Relaxed structures from a DFT study of N on O's site at the I2 stacking fault on (0001) in ZnO (P63mc)

They can include metastable forms and reference structures, such as a clean host or a free molecule. Learned potentials proposed many of the starting structures, and made any amorphous part.

A guest at one site (NO119Zn120, charge -1), relaxed in r2SCAN:
240
Lattice="9.7068 -5.6042 0 0 11.2085 0 -1.6178 -0.934 26.0828" pbc="T T T"
O 4.853 -2.801 1.954
O 8.089 -2.801 1.954
O 0.001 0 1.954
O 3.238 0.001 1.954
O 6.472 0 1.955
O 1.62 2.803 1.954
O 4.855 2.803 1.954
O 8.089 2.801 1.954
O 0.001 5.603 1.954
O 3.236 5.604 1.955
O 6.47 5.605 1.954
O 1.619 8.405 1.954
Zn 6.471 -3.735 2.591
Zn 1.62 -0.934 2.589
Zn 4.855 -0.934 2.594
Zn 8.09 -0.933 2.594
Zn 0.001 1.87 2.589
Zn 3.237 1.869 2.592
Zn 6.471 1.868 2.594
Zn 1.619 4.671 2.594
Zn 4.853 4.67 2.594
Zn 8.089 4.67 2.588
Zn 0.001 7.471 2.591
Zn 3.237 7.472 2.594
O 6.47 -3.735 4.56
O 1.621 -0.935 4.558
O 4.856 -0.935 4.564
O 8.09 -0.931 4.564
O 0.001 1.871 4.558
O 3.238 1.869 4.561
O 6.47 1.867 4.564
O 1.619 4.673 4.564
O 4.852 4.669 4.564
O 8.087 4.669 4.557
O 0.001 7.47 4.56
O 3.239 7.471 4.564
Zn 4.854 -2.802 5.212
Zn 8.088 -2.801 5.203
Zn 0.001 0 5.193
Zn 3.238 0.001 5.203
Zn 6.472 0 5.212
Zn 1.62 2.803 5.203
Zn 4.854 2.802 5.212
Zn 8.09 2.801 5.203
Zn 0.001 5.605 5.212
Zn 3.236 5.604 5.212
Zn 6.471 5.605 5.203
Zn 1.618 8.405 5.203
O 4.852 -2.801 7.179
O 8.085 -2.802 7.167
O 0 0 7.154
O 3.239 0.004 7.167
O 6.472 0 7.179
O 1.623 2.803 7.167
O 4.856 2.803 7.179
O 8.091 2.797 7.167
O 0 5.602 7.179
O 3.236 5.604 7.179
O 6.469 5.608 7.167
O 1.616 8.402 7.167
Zn 6.472 -3.737 7.826
Zn 1.615 -0.933 7.81
Zn 4.85 -0.931 7.826
Zn 8.089 -0.939 7.826
Zn 0 1.865 7.81
Zn 3.235 1.868 7.826
Zn 6.476 1.87 7.826
Zn 1.619 4.665 7.826
Zn 4.858 4.673 7.826
Zn 8.092 4.672 7.81
Zn 0 7.473 7.826
Zn 3.232 7.474 7.826
O 6.468 -3.734 9.791
O 1.629 -0.941 9.758
O 4.851 -0.93 9.791
O 8.087 -0.938 9.791
O 0 1.881 9.758
O 3.24 1.87 9.792
O 6.476 1.868 9.791
O 1.62 4.666 9.791
O 4.856 4.674 9.791
O 8.078 4.664 9.758
O 0 7.468 9.791
O 3.232 7.472 9.791
Zn 4.849 -2.8 10.433
Zn 8.099 -2.817 10.444
Zn 3.219 -0.001 10.444
Zn 6.472 0 10.434
Zn 1.608 2.787 10.444
Zn 4.858 2.805 10.433
Zn 8.097 2.818 10.444
Zn 0 5.599 10.433
Zn 3.236 5.604 10.434
Zn 6.489 5.603 10.444
Zn 1.61 8.422 10.444
Zn 0.001 0 10.501
O 4.834 -2.791 12.41
O 8.061 -2.781 12.415
N 0.001 0 12.415
O 3.269 0.014 12.415
O 6.472 0 12.41
O 1.646 2.824 12.415
O 4.874 2.814 12.41
O 8.085 2.767 12.416
O 0 5.581 12.41
O 3.236 5.604 12.41
O 6.439 5.618 12.416
O 1.623 8.371 12.415
Zn 8.141 -4.7 13.02
Zn 3.206 -1.85 13.032
Zn 6.454 -1.866 13.041
Zn 1.567 0.905 13.02
Zn 4.865 0.949 13.041
Zn 8.096 0.918 13.041
Zn 0 3.702 13.032
Zn 3.254 3.738 13.041
Zn 6.502 3.754 13.032
Zn 1.611 6.522 13.041
Zn 4.843 6.553 13.041
Zn 0 9.4 13.02
O 3.228 -1.864 15.025
O 6.456 -1.861 15.031
O 4.867 0.943 15.031
O 8.09 0.917 15.032
O 0 3.728 15.026
O 3.25 3.744 15.031
O 6.478 3.74 15.026
O 1.616 6.522 15.032
O 4.839 6.548 15.032
O 8.062 -4.655 15.055
O 1.644 0.95 15.055
O 0 9.31 15.055
Zn 6.457 -3.728 15.649
Zn 8.087 -0.95 15.643
Zn 1.601 -0.924 15.627
Zn 4.84 -0.924 15.642
Zn 0 1.849 15.627
Zn 3.249 1.876 15.649
Zn 6.486 1.875 15.643
Zn 1.619 4.654 15.643
Zn 4.866 4.68 15.643
Zn 8.105 4.68 15.627
Zn 0 7.457 15.649
Zn 3.22 7.479 15.642
O 6.462 -3.731 17.64
O 1.617 -0.934 17.627
O 4.85 -0.931 17.631
O 8.087 -0.938 17.631
O 0 1.868 17.627
O 3.244 1.873 17.64
O 6.475 1.869 17.631
O 1.619 4.666 17.631
O 4.856 4.674 17.631
O 8.089 4.67 17.627
O 0 7.463 17.64
O 3.231 7.473 17.631
Zn 8.087 -4.669 18.233
Zn 3.231 -1.865 18.242
Zn 6.467 -1.865 18.248
Zn 1.619 0.935 18.233
Zn 4.858 0.936 18.248
Zn 8.088 0.929 18.248
Zn 0 3.731 18.242
Zn 3.24 3.739 18.248
Zn 6.476 3.739 18.243
Zn 1.618 6.533 18.248
Zn 4.848 6.54 18.248
Zn 0 9.339 18.233
O 8.088 -4.67 20.225
O 3.236 -1.868 20.23
O 6.471 -1.866 20.233
O 1.619 0.935 20.224
O 4.856 0.934 20.233
O 8.088 0.933 20.234
O 0 3.736 20.23
O 3.237 3.738 20.233
O 6.471 3.736 20.23
O 1.619 6.537 20.233
O 4.852 6.539 20.233
O 0 9.34 20.225
Zn 6.473 -3.736 20.846
Zn 1.616 -0.933 20.843
Zn 0 1.866 20.843
Zn 3.235 1.868 20.846
Zn 8.091 4.672 20.843
Zn 0 7.474 20.846
Zn 4.852 -0.934 20.85
Zn 8.09 -0.935 20.85
Zn 6.472 1.87 20.851
Zn 1.617 4.669 20.85
Zn 4.855 4.671 20.851
Zn 3.235 7.474 20.85
O 6.472 -3.736 22.829
O 1.618 -0.934 22.827
O 4.853 -0.934 22.832
O 8.09 -0.934 22.832
O 0 1.868 22.827
O 3.236 1.868 22.829
O 6.472 1.869 22.833
O 1.618 4.67 22.832
O 4.854 4.671 22.833
O 8.09 4.671 22.828
O 0 7.473 22.829
O 3.236 7.473 22.832
Zn 8.09 -4.67 23.453
Zn 3.235 -1.867 23.455
Zn 6.471 -1.868 23.455
Zn 1.618 0.934 23.453
Zn 4.853 0.935 23.455
Zn 8.09 0.934 23.455
Zn 0 3.735 23.455
Zn 3.236 3.736 23.455
Zn 6.473 3.737 23.455
Zn 1.618 6.538 23.455
Zn 4.854 6.539 23.455
Zn 0.001 9.341 23.453
O 8.09 -4.67 25.432
O 3.236 -1.867 25.433
O 6.472 -1.868 25.433
O 1.619 0.934 25.431
O 4.854 0.934 25.433
O 8.09 0.934 25.433
O 0.001 3.736 25.433
O 3.236 3.736 25.433
O 6.472 3.737 25.434
O 1.618 6.538 25.433
O 4.854 6.539 25.433
O 0.001 9.341 25.432
Zn 3.236 -3.735 26.063
Zn 6.472 -3.735 26.063
Zn -1.617 -0.933 26.062
Zn 1.619 -0.933 26.063
Zn 4.854 -0.934 26.064
Zn 0.001 1.868 26.063
Zn 3.236 1.868 26.064
Zn 6.472 1.868 26.063
Zn -1.617 4.67 26.063
Zn 1.618 4.67 26.064
Zn 4.853 4.671 26.063
Zn 0.001 7.472 26.063

A guest at one site (NO119Zn120, charge -1), relaxed in r2SCAN:
240
Lattice="9.7068 -5.6042 0 0 11.2085 0 -1.6178 -0.934 26.0828" pbc="T T T"
O 4.854 -2.801 1.957
O 8.09 -2.802 1.957
O 0.001 0 1.956
O 3.236 0.001 1.955
O 6.471 0.001 1.955
O 1.619 2.802 1.955
O 4.854 2.802 1.955
O 8.089 2.802 1.957
O 0.001 5.604 1.957
O 3.236 5.604 1.955
O 6.471 5.604 1.957
O 1.618 8.407 1.957
Zn 6.472 -3.736 2.587
Zn 1.619 -0.934 2.586
Zn 4.854 -0.934 2.587
Zn 8.089 -0.933 2.586
Zn 0.001 1.869 2.586
Zn 3.237 1.869 2.587
Zn 6.471 1.868 2.587
Zn 1.619 4.671 2.587
Zn 4.854 4.67 2.587
Zn 8.089 4.67 2.587
Zn 0 7.473 2.587
Zn 3.236 7.472 2.586
O 6.472 -3.736 4.561
O 1.619 -0.934 4.561
O 4.856 -0.934 4.562
O 8.09 -0.933 4.561
O 0 1.869 4.561
O 3.238 1.869 4.561
O 6.472 1.868 4.561
O 1.619 4.672 4.562
O 4.854 4.671 4.561
O 8.089 4.67 4.561
O 0.001 7.473 4.561
O 3.237 7.473 4.561
Zn 4.854 -2.803 5.2
Zn 8.089 -2.801 5.199
Zn 0 0 5.196
Zn 3.237 0 5.196
Zn 6.473 0.001 5.2
Zn 1.619 2.803 5.196
Zn 4.856 2.804 5.199
Zn 8.09 2.802 5.2
Zn 0 5.605 5.2
Zn 3.237 5.605 5.2
Zn 6.471 5.605 5.2
Zn 1.619 8.405 5.199
O 4.854 -2.804 7.17
O 8.087 -2.8 7.169
O 0 0 7.165
O 3.238 0 7.166
O 6.474 0.002 7.17
O 1.619 2.804 7.166
O 4.858 2.805 7.169
O 8.091 2.801 7.17
O -0.001 5.605 7.17
O 3.239 5.605 7.17
O 6.471 5.606 7.17
O 1.619 8.403 7.169
Zn 6.472 -3.735 7.818
Zn 1.619 -0.935 7.806
Zn 4.856 -0.934 7.81
Zn 8.09 -0.933 7.818
Zn -0.001 1.869 7.806
Zn 3.238 1.87 7.806
Zn 6.473 1.869 7.818
Zn 1.619 4.672 7.81
Zn 4.855 4.671 7.818
Zn 8.089 4.67 7.81
Zn 0.001 7.472 7.818
Zn 3.237 7.472 7.818
O 6.472 -3.735 9.785
O 1.619 -0.938 9.769
O 4.86 -0.936 9.774
O 8.09 -0.933 9.785
O -0.002 1.871 9.769
O 3.24 1.871 9.77
O 6.473 1.869 9.786
O 1.619 4.677 9.774
O 4.855 4.671 9.786
O 8.085 4.668 9.774
O 0.001 7.473 9.785
O 3.237 7.473 9.785
Zn 4.854 -2.799 10.435
Zn 8.093 -2.803 10.436
Zn 0.002 0.001 10.419
Zn 3.236 0.001 10.419
Zn 6.47 0 10.435
Zn 1.619 2.802 10.419
Zn 4.852 2.801 10.436
Zn 8.091 2.805 10.435
Zn 0.003 5.603 10.435
Zn 3.235 5.603 10.435
Zn 6.475 5.605 10.435
Zn 1.619 8.41 10.436
O 4.852 -2.801 12.405
O 8.087 -2.8 12.406
O -0.01 -0.006 12.371
O 3.248 -0.006 12.371
O 6.471 0.002 12.405
O 1.619 2.816 12.371
O 4.857 2.804 12.406
O 8.093 2.803 12.405
O 0 5.602 12.405
O 3.238 5.602 12.405
O 6.474 5.607 12.405
O 1.619 8.404 12.406
Zn 6.47 -1.866 13.05
Zn 8.09 0.934 13.048
Zn 6.475 3.738 13.05
Zn 1.619 6.536 13.05
Zn 4.854 6.539 13.048
Zn 8.107 -4.672 13.057
Zn 3.23 -1.852 13.057
Zn 1.619 0.935 13.117
Zn 4.838 0.932 13.057
Zn 0.011 3.723 13.057
Zn 3.226 3.723 13.057
Zn 0.007 9.357 13.057
O 8.056 -4.658 15.029
O 3.243 -1.903 15.029
O 6.454 -1.858 15.027
N 1.619 0.934 15.032
O 4.888 0.946 15.029
O 8.09 0.934 15.025
O 6.49 3.747 15.027
O -0.026 3.76 15.029
O 3.263 3.76 15.029
O 1.618 6.518 15.027
O 4.854 6.539 15.025
O -0.006 9.305 15.029
Zn 1.618 -0.878 15.627
Zn 4.826 -0.918 15.647
Zn 0.049 1.84 15.627
Zn 3.188 1.84 15.627
Zn 1.619 4.638 15.647
Zn 8.118 4.687 15.647
Zn 6.461 -3.723 15.655
Zn 8.073 -0.931 15.655
Zn 6.483 1.881 15.655
Zn 4.871 4.673 15.655
Zn 0.007 7.457 15.655
Zn 3.23 7.457 15.655
O 6.463 -3.732 17.64
O 4.854 -0.934 17.635
O 8.082 -0.929 17.64
O 6.48 1.872 17.64
O 1.618 4.67 17.635
O 4.861 4.676 17.64
O 8.089 4.67 17.635
O -0.001 7.463 17.64
O 3.237 7.463 17.64
O 1.618 -0.962 17.655
O -0.024 1.882 17.655
O 3.26 1.882 17.655
Zn 8.086 -4.668 18.247
Zn 3.236 -1.872 18.247
Zn 1.618 0.934 18.185
Zn 4.857 0.936 18.247
Zn -0.003 3.738 18.247
Zn 3.239 3.738 18.247
Zn 0 9.337 18.247
Zn 6.468 -1.866 18.253
Zn 8.089 0.934 18.259
Zn 6.475 3.738 18.253
Zn 1.618 6.534 18.253
Zn 4.854 6.538 18.259
O 8.084 -4.672 20.24
O 3.241 -1.872 20.24
O 6.472 -1.868 20.24
O 1.618 0.934 20.206
O 4.86 0.932 20.24
O 8.089 0.934 20.245
O -0.001 3.742 20.24
O 3.237 3.742 20.24
O 6.471 3.736 20.24
O 1.618 6.539 20.24
O 4.854 6.538 20.245
O -0.005 9.336 20.24
Zn 1.618 -0.927 20.829
Zn 0.007 1.865 20.829
Zn 3.23 1.865 20.829
Zn 6.472 -3.735 20.855
Zn 4.853 -0.934 20.853
Zn 8.089 -0.935 20.855
Zn 6.471 1.869 20.855
Zn 1.618 4.669 20.853
Zn 4.854 4.669 20.855
Zn 8.09 4.671 20.853
Zn 0.001 7.473 20.855
Zn 3.235 7.473 20.855
O 6.471 -3.735 22.841
O 1.618 -0.933 22.823
O 4.854 -0.934 22.839
O 8.088 -0.934 22.841
O 0.001 1.868 22.823
O 3.235 1.868 22.823
O 6.472 1.869 22.841
O 1.618 4.67 22.839
O 4.855 4.67 22.841
O 8.089 4.67 22.839
O 0.001 7.472 22.841
O 3.235 7.472 22.841
Zn 1.618 0.934 23.444
Zn 8.093 -4.668 23.451
Zn 3.232 -1.866 23.45
Zn 6.47 -1.867 23.458
Zn 4.85 0.936 23.45
Zn 8.089 0.934 23.457
Zn 0 3.732 23.45
Zn 3.236 3.732 23.45
Zn 6.473 3.737 23.458
Zn 1.618 6.537 23.458
Zn 4.854 6.538 23.457
Zn 0.004 9.343 23.451
O 8.091 -4.669 25.435
O 3.235 -1.867 25.434
O 6.471 -1.868 25.44
O 1.618 0.934 25.429
O 4.853 0.935 25.434
O 8.089 0.934 25.44
O 0 3.735 25.434
O 3.236 3.735 25.434
O 6.472 3.737 25.44
O 1.618 6.538 25.44
O 4.854 6.539 25.44
O 0.001 9.341 25.435
Zn 3.236 -3.734 26.061
Zn 6.473 -3.737 26.061
Zn -1.616 -0.933 26.06
Zn 1.618 -0.932 26.059
Zn 4.852 -0.933 26.059
Zn 0.002 1.868 26.059
Zn 3.235 1.868 26.059
Zn 6.47 1.867 26.061
Zn -1.616 4.67 26.061
Zn 1.618 4.669 26.059
Zn 4.852 4.67 26.061
Zn 0 7.474 26.061

A guest at one site (NO119Zn120, charge -1), relaxed in r2SCAN:
240
Lattice="9.7068 -5.6042 0 0 11.2085 0 -1.6178 -0.934 26.0828" pbc="T T T"
O 3.236 -0.005 1.949
O 1.614 2.804 1.949
O 4.858 2.804 1.949
O 4.854 -2.806 1.957
O 8.086 -2.801 1.957
O -0.001 -0.002 1.953
O 6.473 -0.002 1.952
O 8.093 2.804 1.957
O -0.003 5.605 1.957
O 3.236 5.606 1.952
O 6.475 5.605 1.957
O 1.619 8.402 1.957
Zn 6.472 -3.737 2.606
Zn 1.617 -0.936 2.594
Zn 4.856 -0.936 2.595
Zn 8.088 -0.934 2.606
Zn -0.002 1.867 2.594
Zn 3.236 1.867 2.578
Zn 6.474 1.867 2.594
Zn 1.618 4.672 2.594
Zn 4.854 4.672 2.594
Zn 8.091 4.67 2.606
Zn 0.001 7.472 2.606
Zn 3.236 7.47 2.606
O 3.237 1.867 4.538
O 6.472 -3.737 4.574
O 1.613 -0.937 4.558
O 4.86 -0.937 4.558
O 8.09 -0.934 4.574
O -0.004 1.864 4.558
O 6.478 1.864 4.558
O 1.62 4.676 4.558
O 4.854 4.676 4.558
O 8.091 4.67 4.574
O 0.001 7.472 4.573
O 3.237 7.471 4.573
Zn 4.854 -2.799 5.22
Zn 8.094 -2.804 5.22
Zn 0.005 0.001 5.221
Zn 3.237 0.004 5.195
Zn 6.469 0.001 5.221
Zn 1.623 2.799 5.195
Zn 4.851 2.799 5.195
Zn 8.087 2.8 5.22
Zn 0.004 5.601 5.22
Zn 3.237 5.599 5.221
Zn 6.469 5.601 5.22
Zn 1.62 8.409 5.22
O 3.237 -0.011 7.14
O 1.611 2.806 7.14
O 4.863 2.806 7.14
O 4.854 -2.804 7.186
O 8.091 -2.802 7.186
O 0.009 0.003 7.187
O 6.465 0.003 7.188
O 8.091 2.802 7.186
O 0 5.602 7.186
O 3.237 5.595 7.187
O 6.474 5.602 7.186
O 1.621 8.405 7.186
Zn 6.473 -3.737 7.827
Zn 1.639 -0.924 7.834
Zn 4.835 -0.924 7.834
Zn 8.084 -0.931 7.825
Zn 0.021 1.879 7.834
Zn 6.453 1.879 7.834
Zn 1.619 4.646 7.834
Zn 4.855 4.646 7.834
Zn 8.097 4.673 7.825
Zn 0.002 7.471 7.827
Zn 3.237 7.463 7.825
Zn 3.237 1.867 7.889
O 6.473 -3.737 9.797
O 1.619 -0.971 9.801
O 4.855 -0.971 9.801
O 8.068 -0.922 9.797
O -0.03 1.885 9.801
N 3.237 1.867 9.801
O 6.505 1.885 9.801
O 1.588 4.688 9.801
O 4.887 4.688 9.801
O 8.113 4.682 9.797
O 3.237 7.445 9.798
O 0.002 7.471 9.798
Zn 4.847 -2.82 10.427
Zn 8.08 -2.787 10.427
Zn 0.036 0.019 10.413
Zn 6.439 0.019 10.413
Zn 3.237 0.061 10.413
Zn 1.673 2.77 10.413
Zn 4.802 2.77 10.413
Zn 8.102 2.817 10.427
Zn -0.017 5.605 10.427
Zn 3.237 5.564 10.414
Zn 6.492 5.605 10.427
Zn 1.628 8.388 10.428
O 4.853 -2.82 12.417
O 8.076 -2.793 12.417
O 0.01 0.004 12.408
O 3.237 -0.032 12.444
O 6.464 0.004 12.408
O 1.593 2.816 12.444
O 4.881 2.816 12.444
O 8.104 2.811 12.417
O -0.014 5.61 12.417
O 3.237 5.593 12.408
O 6.488 5.61 12.417
O 1.621 8.388 12.417
Zn 8.105 -4.662 13.028
Zn 3.237 -1.886 13.038
Zn 6.457 -1.861 13.028
Zn 1.635 0.942 13.019
Zn 4.839 0.942 13.018
Zn 8.076 0.942 13.028
Zn -0.013 3.743 13.038
Zn 3.237 3.716 13.018
Zn 6.487 3.743 13.038
Zn 1.618 6.52 13.028
Zn 4.855 6.52 13.028
Zn 0.017 9.347 13.028
O 8.093 -4.667 15.022
O 3.236 -1.88 15.035
O 6.466 -1.868 15.022
O 1.618 0.933 15.025
O 4.854 0.933 15.024
O 8.086 0.937 15.022
O -0.01 3.741 15.035
O 3.236 3.736 15.024
O 6.482 3.741 15.035
O 1.616 6.532 15.022
O 4.855 6.532 15.022
O 0.005 9.341 15.022
Zn 6.471 -3.737 15.633
Zn 1.623 -0.932 15.637
Zn 4.848 -0.932 15.637
Zn 8.08 -0.93 15.641
Zn 0.005 1.871 15.637
Zn 3.236 1.867 15.635
Zn 6.467 1.871 15.637
Zn 1.617 4.664 15.637
Zn 4.854 4.664 15.637
Zn 8.098 4.675 15.641
Zn 0 7.472 15.633
Zn 3.236 7.461 15.641
O 6.471 -3.737 17.621
O 1.618 -0.934 17.625
O 4.852 -0.935 17.625
O 8.085 -0.933 17.626
O 0 1.868 17.625
O 3.235 1.868 17.623
O 6.47 1.868 17.624
O 1.617 4.669 17.625
O 4.853 4.669 17.624
O 8.092 4.672 17.627
O -0.001 7.472 17.621
O 3.235 7.468 17.626
Zn 8.089 -4.668 18.242
Zn 3.235 -1.871 18.24
Zn 6.468 -1.869 18.242
Zn 1.618 0.934 18.242
Zn 4.852 0.934 18.241
Zn 8.088 0.936 18.242
Zn -0.002 3.737 18.24
Zn 3.235 3.735 18.241
Zn 6.472 3.737 18.24
Zn 1.615 6.536 18.242
Zn 4.854 6.536 18.242
Zn 0.001 9.339 18.242
O 8.088 -4.67 20.224
O 3.235 -1.869 20.223
O 6.47 -1.869 20.224
O 1.617 0.934 20.225
O 4.853 0.934 20.224
O 8.089 0.934 20.224
O -0.001 3.736 20.223
O 3.235 3.736 20.224
O 6.471 3.736 20.223
O 1.617 6.538 20.224
O 4.853 6.538 20.224
O 0 9.34 20.224
Zn 6.47 -3.736 20.849
Zn 1.618 -0.935 20.848
Zn 4.852 -0.934 20.847
Zn 8.088 -0.934 20.847
Zn -0.001 1.868 20.848
Zn 3.235 1.868 20.848
Zn 6.471 1.868 20.847
Zn 1.617 4.67 20.847
Zn 4.853 4.67 20.847
Zn 8.089 4.67 20.847
Zn -0.001 7.472 20.849
Zn 3.235 7.471 20.847
O 6.47 -3.737 22.826
O 1.617 -0.935 22.826
O 4.853 -0.935 22.826
O 8.088 -0.934 22.825
O -0.001 1.868 22.826
O 3.236 1.868 22.826
O 6.471 1.868 22.825
O 1.617 4.67 22.826
O 4.853 4.67 22.825
O 8.088 4.67 22.826
O -0.001 7.471 22.826
O 3.235 7.471 22.825
Zn 8.088 -4.671 23.456
Zn 3.236 -1.87 23.456
Zn 6.471 -1.868 23.456
Zn 1.617 0.934 23.455
Zn 4.854 0.934 23.456
Zn 8.088 0.934 23.458
Zn -0.001 3.737 23.456
Zn 3.236 3.737 23.456
Zn 6.47 3.736 23.456
Zn 1.617 6.538 23.456
Zn 4.853 6.538 23.458
Zn -0.001 9.339 23.456
O 8.087 -4.671 25.43
O 3.237 -1.87 25.43
O 6.472 -1.869 25.43
O 1.618 0.934 25.429
O 4.856 0.933 25.43
O 8.089 0.934 25.431
O -0.001 3.738 25.43
O 3.236 3.738 25.43
O 6.47 3.735 25.43
O 1.618 6.539 25.43
O 4.853 6.538 25.431
O -0.001 9.338 25.43
Zn 6.47 -3.736 26.07
Zn 1.618 -0.937 26.062
Zn 4.855 -0.935 26.066
Zn 8.088 -0.934 26.07
Zn -0.002 1.869 26.062
Zn 3.238 1.869 26.062
Zn 6.472 1.868 26.07
Zn 1.618 4.671 26.066
Zn 4.855 4.67 26.07
Zn 8.088 4.669 26.066
Zn 0 7.47 26.07
Zn 3.236 7.47 26.07
